Relaxed structures: P21/m TiS3(001) on F-43m InP(110)

3 cells of TiS3(001) on 2 of InP(110), with [1-10] along [001]; the film is strained by −0.1% and −3.6% in the plane and +1.0% along its normal. The learned potential PET-MAD placed the film on the substrate, for up to three pairs of terminations. DFT then relaxed up to 6 Å on each side of the interface, with the rest of the substrate held and the rest of the film rigid, and the same atoms of each slab alone.

The strained slab of P21/m TiS3(001) alone (54 S and 18 Ti atoms), relaxed in r2SCAN+rVV10:
72
Lattice="0 5.886 0 -8.3241 0 0 0 0 38.4" pbc="T T F"
S -3.29 0.111 7.511
S -2.125 1.774 7.522
S -6.065 2.073 7.511
S -4.9 3.736 7.522
S -0.516 4.035 7.511
S -7.675 5.698 7.521
Ti -4.097 1.921 9.018
Ti -6.872 3.883 9.018
Ti -1.323 5.845 9.018
S -8.26 1.92 9.956
S -2.71 3.882 9.956
S -5.485 5.844 9.956
S -2.709 0.94 10.8
S -5.484 2.902 10.8
S -8.259 4.864 10.8
Ti -6.872 0.939 11.737
Ti -1.322 2.901 11.737
Ti -4.097 4.863 11.737
S -4.885 0.789 13.227
S -7.659 2.751 13.227
S -2.11 4.713 13.227
S -0.525 1.112 13.254
S -3.299 3.074 13.254
S -6.074 5.036 13.254
S -2.756 0.858 16.317
S -6.713 1.177 16.346
S -5.531 2.82 16.317
S -1.164 3.139 16.346
S -8.306 4.782 16.317
S -3.938 5.101 16.346
Ti -4.727 1.027 17.834
Ti -7.502 2.989 17.834
Ti -1.952 4.951 17.834
S -0.568 1.025 18.776
S -3.342 2.987 18.776
S -6.117 4.949 18.776
S -3.34 0.045 19.62
S -6.115 2.007 19.62
S -0.565 3.969 19.62
Ti -7.504 0.045 20.564
Ti -1.955 2.007 20.564
Ti -4.729 3.969 20.564
S -1.157 0.218 22.081
S -8.292 1.857 22.054
S -3.932 2.18 22.081
S -2.743 3.819 22.054
S -6.707 4.141 22.081
S -5.517 5.781 22.054
S -6.163 1.925 25.144
S -0.614 3.888 25.144
S -3.389 5.849 25.144
S -7.345 0.283 25.173
S -1.796 2.245 25.173
S -4.571 4.207 25.173
Ti -5.359 0.133 26.661
Ti -8.134 2.095 26.661
Ti -2.585 4.057 26.661
S -1.197 0.13 27.598
S -3.972 2.092 27.598
S -6.747 4.054 27.598
S -6.746 1.113 28.431
S -1.197 3.075 28.431
S -3.971 5.037 28.431
Ti -2.586 1.112 29.375
Ti -5.361 3.074 29.375
Ti -8.135 5.036 29.375
S -0.609 0.962 30.863
S -4.556 1.273 30.884
S -3.383 2.924 30.863
S -7.331 3.235 30.884
S -6.158 4.886 30.863
S -1.782 5.197 30.884
